Relaxed structures: P-3m1 ZrS2(0001) on I4/mmm Ca4Sb2O(001)

9 cells of ZrS2(0001) on 5 of Ca4Sb2O(001), with [1-100] along [1-10]; the film is strained by +3.9% and −0.1% in the plane and −1.0% along its normal. The learned potential PET-MAD placed the film on the substrate, for up to three pairs of terminations. DFT then relaxed up to 6 Å on each side of the interface, with the rest of the substrate held and the rest of the film rigid, and the same atoms of each slab alone.

The interface (60 Ca, 15 O, 72 S, 30 Sb and 36 Zr atoms), relaxed in r2SCAN+rVV10:
213
Lattice="4.679 4.679 0 -14.0369 9.358 0 0 0 57.6" pbc="T T F"
Ca 0 0 6.559
Ca -4.679 4.679 6.559
Ca 0 4.679 6.559
Ca -9.358 9.358 6.559
Ca -4.679 9.357 6.559
Sb -2.343 2.341 6.795
Sb 2.336 2.341 6.795
Sb -7.022 7.02 6.795
Sb -2.343 7.02 6.795
Sb -7.022 11.699 6.795
O -4.679 4.677 9.028
O 0 4.677 9.028
O 4.679 4.677 9.028
O -9.358 9.356 9.028
O -4.679 9.356 9.028
Ca 0.001 2.338 9.086
Ca -2.341 4.676 9.085
Ca 2.338 4.676 9.085
Ca -9.356 7.017 9.086
Ca -4.678 7.017 9.086
Ca 0.001 7.017 9.086
Ca -11.699 9.355 9.085
Ca -7.02 9.355 9.085
Ca -2.341 9.355 9.085
Ca -9.357 11.696 9.086
Sb -2.34 2.34 11.352
Sb 2.339 2.339 11.352
Sb -7.018 7.019 11.352
Sb -2.34 7.019 11.352
Sb -7.019 11.697 11.352
Ca 0 0 11.775
Ca -4.679 4.679 11.775
Ca 0 4.679 11.775
Ca -9.358 9.358 11.775
Ca -4.679 9.358 11.775
Ca -2.34 2.34 14.529
Ca 2.339 2.339 14.529
Ca -7.018 7.019 14.529
Ca -2.34 7.019 14.529
Ca -7.019 11.697 14.529
Sb 0 0 14.951
Sb -4.679 4.679 14.951
Sb 0 4.679 14.951
Sb -9.358 9.358 14.951
Sb -4.679 9.358 14.951
O -2.34 2.34 17.215
Ca 0 2.34 17.215
O 2.339 2.339 17.215
Ca -7.018 4.679 17.215
Ca -2.34 4.679 17.215
Ca 2.339 4.679 17.215
Ca -9.358 7.019 17.215
O -7.018 7.019 17.215
Ca -4.679 7.019 17.215
O -2.34 7.019 17.215
Ca 0 7.019 17.215
Ca -11.697 9.358 17.215
Ca -7.019 9.358 17.215
Ca -9.358 11.697 17.215
O -7.019 11.697 17.215
Sb 0 0 19.479
Sb -4.679 4.679 19.479
Sb 0 4.679 19.479
Sb -9.358 9.358 19.479
Sb -4.679 9.358 19.479
Ca -2.34 2.34 19.901
Ca 2.339 2.339 19.901
Ca -7.018 7.019 19.901
Ca -2.34 7.019 19.901
Ca -7.019 11.697 19.901
Ca 0 0 22.655
Ca -4.679 4.679 22.655
Ca 0 4.679 22.655
Ca -9.358 9.358 22.655
Ca -4.679 9.358 22.655
Sb -2.34 2.34 23.077
Sb 2.34 2.339 23.077
Sb -7.018 7.019 23.077
Sb -2.34 7.019 23.077
Sb -7.019 11.697 23.077
O 0.001 0 25.076
O -4.677 4.678 25.08
O 0.002 4.681 25.069
O -9.355 9.359 25.071
O -4.679 9.359 25.08
Ca 0.001 2.341 25.349
Ca -2.334 4.681 25.35
Ca 2.339 4.68 25.328
Ca -4.679 7.017 25.339
Ca 0.003 7.02 25.337
Ca -7.016 9.361 25.337
Ca -2.34 9.357 25.341
Ca -9.356 11.697 25.328
Ca -9.355 7.023 25.35
Ca -11.695 9.359 25.35
Sb -2.329 2.341 27.588
Sb 2.34 2.34 27.582
Sb -7.015 7.018 27.588
Sb -2.339 7.021 27.589
Sb -7.016 11.707 27.588
Ca -4.689 4.662 28.462
Ca 0.075 4.731 28.51
Ca -4.701 9.338 28.462
Ca -9.299 9.433 28.507
Ca -9.419 13.971 28.454
S -1.45 3.787 30.849
S 2.159 4.78 30.832
S -0.432 7.429 30.835
S -10.294 7.954 30.849
S -6.655 8.969 30.832
S -9.3 11.565 30.829
S 1.095 1.142 30.873
S -7.73 5.288 30.866
S -4.115 6.352 30.864
Zr -3.03 2.212 32.312
Zr 0.603 3.247 32.346
Zr -1.993 5.854 32.323
Zr -8.229 7.41 32.323
Zr -10.834 10.008 32.343
Zr -7.19 11.054 32.309
Zr 4.232 4.277 32.356
Zr -5.639 4.801 32.362
Zr -4.604 8.442 32.362
S -0.952 1.708 33.726
S 2.691 2.735 33.744
S -3.515 4.309 33.718
S 0.12 5.374 33.709
S -6.157 6.901 33.743
S -2.502 7.926 33.742
S -12.373 8.453 33.724
S -8.709 9.526 33.707
S -5.097 10.567 33.717
S 1.17 1.217 36.699
S -1.429 3.816 36.699
S 2.21 4.856 36.699
S -7.668 5.376 36.699
S -4.029 6.415 36.699
S -0.39 7.455 36.699
S -10.268 7.975 36.699
S -6.628 9.015 36.699
S -9.228 11.614 36.699
Zr -2.979 2.268 38.109
Zr 0.66 3.308 38.109
Zr 4.299 4.348 38.109
Zr -5.578 4.867 38.109
Zr -1.939 5.907 38.109
Zr -8.178 7.467 38.109
Zr -4.539 8.507 38.109
Zr -10.777 10.066 38.109
Zr -7.138 11.106 38.109
S -0.894 1.756 39.519
S 2.745 2.796 39.519
S -3.493 4.356 39.519
S 0.146 5.396 39.519
S -6.093 6.955 39.519
S -2.453 7.995 39.519
S -12.331 8.515 39.519
S -8.692 9.555 39.519
S -5.053 10.595 39.519
S 1.17 1.217 42.497
S -1.429 3.816 42.497
S 2.21 4.856 42.497
S -7.668 5.376 42.497
S -4.029 6.415 42.497
S -0.39 7.455 42.497
S -10.268 7.975 42.497
S -6.628 9.015 42.497
S -9.228 11.614 42.497
Zr -2.979 2.268 43.907
Zr 0.66 3.308 43.907
Zr 4.299 4.348 43.907
Zr -5.578 4.867 43.907
Zr -1.939 5.907 43.907
Zr -8.178 7.467 43.907
Zr -4.539 8.507 43.907
Zr -10.777 10.066 43.907
Zr -7.138 11.106 43.907
S -0.894 1.756 45.317
S 2.745 2.796 45.317
S -3.493 4.356 45.317
S 0.146 5.396 45.317
S -6.093 6.955 45.317
S -2.453 7.995 45.317
S -12.331 8.515 45.317
S -8.692 9.555 45.317
S -5.053 10.595 45.317
S 1.202 1.257 48.248
S -1.398 3.856 48.248
S 2.242 4.896 48.248
S -7.636 5.416 48.248
S -3.997 6.455 48.248
S -0.358 7.495 48.248
S -10.236 8.015 48.248
S -6.597 9.055 48.248
S -9.196 11.654 48.248
Zr -2.948 2.303 49.654
Zr 0.691 3.342 49.654
Zr 4.33 4.382 49.654
Zr -5.547 4.902 49.654
Zr -1.908 5.942 49.654
Zr -8.147 7.501 49.654
Zr -4.508 8.541 49.654
Zr -10.746 10.101 49.654
Zr -7.107 11.141 49.654
S -0.858 1.799 51.06
S 2.781 2.839 51.06
S -3.458 4.399 51.06
S 0.181 5.438 51.06
S -6.057 6.998 51.06
S -2.418 8.038 51.06
S -12.296 8.558 51.06
S -8.657 9.598 51.06
S -5.018 10.637 51.06

The strained slab of P-3m1 ZrS2(0001) alone (72 S and 36 Zr atoms), relaxed in r2SCAN+rVV10:
108
Lattice="4.679 4.679 0 -14.0369 9.358 0 0 0 33.6" pbc="T T F"
S 1.131 1.169 6.748
S -1.469 3.768 6.748
S 2.17 4.808 6.748
S -7.707 5.328 6.748
S -4.068 6.368 6.748
S -0.429 7.408 6.748
S -10.307 7.928 6.748
S -6.668 8.967 6.748
S -9.267 11.567 6.748
Zr -3.015 2.217 8.155
Zr 0.624 3.257 8.155
Zr 4.263 4.297 8.155
Zr -5.615 4.817 8.155
Zr -1.975 5.857 8.155
Zr -8.214 7.416 8.155
Zr -4.575 8.456 8.155
Zr -10.813 10.016 8.155
Zr -7.174 11.056 8.155
S -0.927 1.712 9.561
S 2.713 2.752 9.561
S -3.526 4.312 9.561
S 0.113 5.352 9.561
S -6.125 6.911 9.561
S -2.486 7.951 9.561
S -12.364 8.471 9.561
S -8.725 9.511 9.561
S -5.086 10.55 9.561
S 1.164 1.211 12.491
S -1.436 3.81 12.491
S 2.203 4.85 12.491
S -7.674 5.37 12.491
S -4.035 6.409 12.491
S -0.396 7.449 12.491
S -10.274 7.969 12.491
S -6.635 9.009 12.491
S -9.234 11.608 12.491
Zr -2.985 2.262 13.901
Zr 0.654 3.302 13.901
Zr 4.293 4.342 13.901
Zr -5.585 4.861 13.901
Zr -1.945 5.901 13.901
Zr -8.184 7.461 13.901
Zr -4.545 8.501 13.901
Zr -10.783 10.06 13.901
Zr -7.144 11.1 13.901
S -0.9 1.75 15.311
S 2.739 2.79 15.311
S -3.499 4.35 15.311
S 0.14 5.39 15.311
S -6.099 6.949 15.311
S -2.46 7.989 15.311
S -12.337 8.509 15.311
S -8.698 9.549 15.311
S -5.059 10.588 15.311
S 1.164 1.211 18.289
S -1.436 3.81 18.289
S 2.203 4.85 18.289
S -7.674 5.37 18.289
S -4.035 6.409 18.289
S -0.396 7.449 18.289
S -10.274 7.969 18.289
S -6.635 9.009 18.289
S -9.234 11.608 18.289
Zr -2.985 2.262 19.699
Zr 0.654 3.302 19.699
Zr 4.293 4.342 19.699
Zr -5.585 4.861 19.699
Zr -1.945 5.901 19.699
Zr -8.184 7.461 19.699
Zr -4.545 8.501 19.699
Zr -10.783 10.06 19.699
Zr -7.144 11.1 19.699
S -0.9 1.75 21.109
S 2.739 2.79 21.109
S -3.499 4.35 21.109
S 0.14 5.39 21.109
S -6.099 6.949 21.109
S -2.46 7.989 21.109
S -12.337 8.509 21.109
S -8.698 9.549 21.109
S -5.059 10.588 21.109
S 1.196 1.25 24.04
S -1.404 3.85 24.04
S 2.235 4.89 24.04
S -7.642 5.41 24.04
S -4.003 6.449 24.04
S -0.364 7.489 24.04
S -10.242 8.009 24.04
S -6.603 9.049 24.04
S -9.202 11.648 24.04
Zr -2.954 2.296 25.445
Zr 0.685 3.336 25.445
Zr 4.324 4.376 25.445
Zr -5.554 4.896 25.445
Zr -1.914 5.936 25.445
Zr -8.153 7.495 25.445
Zr -4.514 8.535 25.445
Zr -10.752 10.095 25.445
Zr -7.113 11.134 25.445
S -0.865 1.793 26.852
S 2.775 2.833 26.852
S -3.464 4.393 26.852
S 0.175 5.432 26.852
S -6.063 6.992 26.852
S -2.424 8.032 26.852
S -12.302 8.552 26.852
S -8.663 9.591 26.852
S -5.024 10.631 26.852
